Relaxed surfaces of Ga2SbAs (P-4m2)

Miller indices refer to the conventional cell with roughly a = 4.2 Å, c = 6.0 Å. A slab's termination, or an adsorbate's site, needn't be the most stable one. Unless it was free, the lattice is the bulk crystal's, which may come from another functional.

A (112) slab (7 As, 14 Ga and 7 Sb atoms), relaxed in r2SCAN+rVV10:
28
Lattice="5.8254 0 0 0 8.2506 0 0 0 26.7998" pbc="T T F"
Sb 0.153 4.22 6.737
As 0.086 8.172 7.001
Ga 4.838 2.017 7.552
Ga 4.595 6.236 7.648
Ga 1.382 8.189 9.105
Sb 2.831 2.109 9.195
Ga 1.287 4.225 9.159
As 2.8 6.18 9.282
Sb 5.772 0.039 11.306
As 5.742 4.134 11.265
Ga 4.304 6.14 11.267
Ga 4.257 2.157 11.391
Ga 1.354 4.081 13.296
As 2.817 2.093 13.4
Sb 2.828 6.219 13.4
Ga 1.354 0.105 13.504
Ga 4.257 2.03 15.409
As 5.742 0.053 15.534
Sb 5.772 4.147 15.494
Ga 4.304 6.297 15.533
As 2.8 6.257 17.517
Sb 2.831 2.078 17.605
Ga 1.287 8.212 17.64
Ga 1.382 4.248 17.695
Ga 4.838 2.169 19.248
Ga 4.595 6.201 19.152
As 0.086 4.265 19.799
Sb 0.153 8.218 20.063

A (100) slab (4 As, 8 Ga and 4 Sb atoms), relaxed in r2SCAN+rVV10 with the first 8 atoms held:
16
Lattice="4.1192 0 0 0 5.8427 0 0 0 28.6971" pbc="T T F"
As 2.06 2.921 11.259
Ga 0 4.28 11.259
Sb 0 0 13.319
Ga 2.06 1.563 13.319
As 2.06 2.921 15.378
Ga 0 4.28 15.378
Sb 0 0 17.438
Ga 2.06 1.563 17.438
As 2.06 2.677 6.932
Ga 0 3.876 7.469
Sb 0 0.01 9.148
Ga 2.06 1.595 9.157
As 2.06 2.964 19.47
Ga 0 4.363 19.64
Ga 2.06 1.129 21.055
Sb 0 5.688 21.958

A (113) slab (14 As, 28 Ga and 14 Sb atoms), relaxed in r2SCAN+rVV10:
56
Lattice="5.8254 0 0 0 21.0229 0 0 0 25.613" pbc="T T F"
Sb 5.17 20.468 7.231
As 3.271 14.286 7.649
As 5.764 3.854 7.7
Ga 4.45 1.837 8.119
Sb 5.749 8.319 8.332
Ga 2.323 12.108 8.452
Ga 2.215 16.271 8.505
Ga 4.705 5.902 8.597
Sb 3.12 18.858 8.623
Ga 4.02 10.242 9.136
Ga 1.172 20.595 9.212
As 0.065 11.978 9.515
As 2.608 1.558 9.654
Ga 4.632 14.077 9.712
Ga 1.251 3.617 9.788
Sb 2.687 5.754 10.247
Sb 0.16 16.304 10.195
Ga 1.111 7.864 10.7
Ga 4.398 18.328 10.873
As 2.745 9.662 11.217
As 5.818 20.244 11.332
Ga 4.238 1.149 11.545
Ga 1.361 11.649 11.588
Sb 2.986 13.742 11.828
Sb 5.65 3.293 11.942
Ga 4.14 5.397 12.436
Ga 1.527 15.82 12.382
As 5.662 7.293 12.806
As 2.952 17.804 12.806
Ga 4.14 9.188 13.177
Ga 1.527 19.788 13.231
Sb 5.65 11.292 13.671
Sb 2.986 0.843 13.785
Ga 1.361 2.937 14.025
Ga 4.238 13.437 14.068
As 5.818 15.364 14.281
As 2.745 4.924 14.396
Ga 4.398 17.28 14.74
Ga 1.111 6.722 14.913
Sb 2.687 8.832 15.366
Sb 0.16 19.304 15.418
Ga 1.251 10.968 15.825
Ga 4.632 0.508 15.901
As 2.608 13.028 15.959
As 0.065 2.608 16.098
Ga 1.172 15.013 16.401
Ga 4.02 4.343 16.477
Ga 4.705 8.684 17.016
Sb 3.12 16.751 16.99
Ga 2.215 19.337 17.108
Ga 2.323 2.478 17.161
Sb 5.749 6.266 17.281
Ga 4.45 12.749 17.494
As 5.764 10.731 17.913
As 3.271 0.299 17.964
Sb 5.17 15.141 18.382

A (210) slab (14 As, 28 Ga and 14 Sb atoms), relaxed in r2SCAN+rVV10:
56
Lattice="9.2107 0 0 0 11.6854 0 0 0 27.175" pbc="T T F"
As 6.916 8.294 7.165
Sb 9.018 0.107 7.587
Sb 8.81 6.385 7.559
Ga 2.164 10.832 7.914
Ga 4.973 7.66 8.416
Ga 3.71 0.972 8.474
As 2.592 3.059 8.762
Ga 7.617 9.979 8.858
As 2.828 8.72 8.975
Ga 7.712 4.787 9.298
Ga 0.821 1.543 9.633
Ga 0.83 7.329 9.753
Sb 5.693 11.6 9.765
Sb 5.39 5.662 9.973
As 8.314 2.942 10.788
Ga 3.529 3.992 10.793
Ga 3.787 10.112 10.847
As 8.348 8.753 10.867
Sb 1.824 0.003 11.626
Sb 1.84 5.792 11.646
Ga 6.433 1.553 11.658
Ga 6.462 7.384 11.726
As 4.577 2.829 12.671
Ga 0 4.283 12.682
As 4.614 8.722 12.691
Ga 0.068 10.097 12.694
Sb 7.394 11.681 13.545
Ga 2.747 1.458 13.6
Sb 7.343 5.839 13.63
Ga 2.779 7.301 13.575
As 0.912 2.879 14.484
Ga 5.458 4.254 14.481
As 0.95 8.672 14.504
Ga 5.527 10.125 14.493
Ga 8.275 1.542 15.449
Sb 3.703 5.846 15.549
Ga 8.304 7.395 15.517
Sb 3.686 11.634 15.529
As 6.389 2.911 16.308
Ga 1.74 4.27 16.328
As 6.423 8.785 16.387
Ga 1.998 9.835 16.382
Sb 0.137 11.505 17.202
Ga 4.696 1.487 17.422
Sb 9.044 5.757 17.41
Ga 4.705 7.386 17.542
Ga 7.025 10.63 17.877
As 2.699 2.877 18.2
Ga 7.12 4.136 18.317
As 2.934 8.901 18.413
Ga 1.817 6.815 18.701
Ga 0.553 1.818 18.759
Ga 3.363 4.989 19.261
Sb 5.927 0.543 19.616
Sb 5.719 5.95 19.588
As 7.822 2.451 20.01

A (001) slab (6 As, 12 Ga and 6 Sb atoms), relaxed in r2SCAN+rVV10 with the first 14 atoms held:
24
Lattice="5.8254 0 0 0 5.8254 0 0 0 31.8082" pbc="T T F"
Sb 0 0 11.42
Sb 2.913 2.913 11.42
Ga 1.456 1.456 12.983
Ga 4.369 4.369 12.983
As 2.913 0 14.341
As 0 2.913 14.341
Ga 4.369 1.456 15.7
Ga 1.456 4.369 15.7
Sb 0 0 17.263
Sb 2.913 2.913 17.263
Ga 1.456 1.456 18.825
Ga 4.369 4.369 18.825
As 2.913 0 20.184
As 0 2.913 20.184
Ga 4.369 4.369 8.209
As 2.746 0.167 8.317
As 0.167 2.746 8.317
Ga 4.369 1.456 9.806
Ga 1.456 4.369 9.806
Ga 4.369 1.456 21.593
Ga 1.456 4.369 21.593
Sb 3.2 3.2 23.281
Sb 5.538 5.538 23.281
Ga 1.456 1.456 23.36

A (001) slab (6 As, 12 Ga and 6 Sb atoms), relaxed in r2SCAN+rVV10:
24
Lattice="5.8254 0 0 0 5.8254 0 0 0 31.8082" pbc="T T F"
Sb 0 0 6.645
Ga 1.11 1.11 8.64
Ga 4.715 4.715 8.64
As 2.913 0 9.946
As 0 2.913 9.946
Ga 4.352 1.473 11.345
Ga 1.473 4.352 11.345
Sb 0 0 12.915
Sb 2.913 2.913 12.957
Ga 1.444 1.444 14.524
Ga 4.382 4.382 14.524
As 2.913 0 15.904
As 0 2.913 15.904
Ga 4.356 1.469 17.284
Ga 1.469 4.356 17.284
Sb 0 0 18.851
Sb 2.913 2.913 18.893
Ga 1.44 1.44 20.463
Ga 4.386 4.386 20.463
As 2.913 0 21.862
As 0 2.913 21.862
Ga 4.023 1.803 23.168
Ga 1.803 4.023 23.168
Sb 2.913 2.913 25.164

A (100) slab (6 As, 12 Ga and 6 Sb atoms), relaxed in r2SCAN+rVV10 with the first 8 atoms held:
24
Lattice="4.1192 0 0 0 5.8427 0 0 0 36.9354" pbc="T T F"
As 2.06 2.921 15.378
Ga 0 4.28 15.378
Sb 0 0 17.438
Ga 2.06 1.563 17.438
As 2.06 2.921 19.497
Ga 0 4.28 19.497
Sb 0 0 21.557
Ga 2.06 1.563 21.557
As 2.06 2.673 6.884
Ga 0 3.873 7.413
Sb 0 0.009 9.088
Ga 2.06 1.592 9.111
As 2.06 2.909 11.215
Ga 0 4.282 11.193
Ga 2.06 1.568 13.298
Sb 0 5.835 13.286
As 2.06 2.932 23.613
Ga 0 4.305 23.671
Ga 2.06 1.569 25.661
Sb 0 5.824 25.796
As 2.06 2.938 27.735
Ga 0 4.321 27.978
Ga 2.06 1.106 29.329
Sb 0 5.685 30.27

A (112) slab (10 As, 20 Ga and 10 Sb atoms), relaxed in r2SCAN+rVV10 with the first 14 atoms held:
40
Lattice="5.8254 0 0 0 8.2506 0 0 0 32.9877" pbc="T T F"
As 2.913 2.093 13.4
Sb 2.913 6.219 13.4
Ga 1.456 0.103 13.472
Ga 4.369 2.027 15.391
As 0 0.037 15.463
Sb 0 4.162 15.463
Ga 4.369 6.297 15.535
Sb 2.913 2.106 17.525
As 2.913 6.231 17.525
Ga 1.456 8.221 17.453
Ga 1.456 4.24 17.597
Ga 4.369 6.165 19.516
Sb 0 0.049 19.588
As 0 4.174 19.588
Sb 0.243 4.223 6.732
As 0.168 8.175 6.979
Ga 4.925 2.02 7.542
Ga 4.683 6.239 7.64
Ga 1.467 8.189 9.082
Sb 2.917 2.108 9.184
Ga 1.377 4.227 9.153
As 2.889 6.182 9.278
Sb 0.038 0.042 11.284
As 0.003 4.134 11.257
Ga 4.392 6.144 11.266
Ga 4.343 2.155 11.381
Ga 1.442 4.081 13.285
Ga 4.355 2.187 19.702
Ga 1.431 4.113 21.607
Ga 1.479 0.124 21.721
As 2.916 2.134 21.731
Sb 2.951 6.226 21.704
As 5.801 0.086 23.71
Ga 4.289 2.041 23.834
Sb 0.004 4.159 23.803
Ga 4.379 6.33 23.905
Ga 1.77 0.028 25.347
Ga 2.012 4.247 25.445
As 3.081 6.344 26.008
Sb 3.156 2.045 26.256
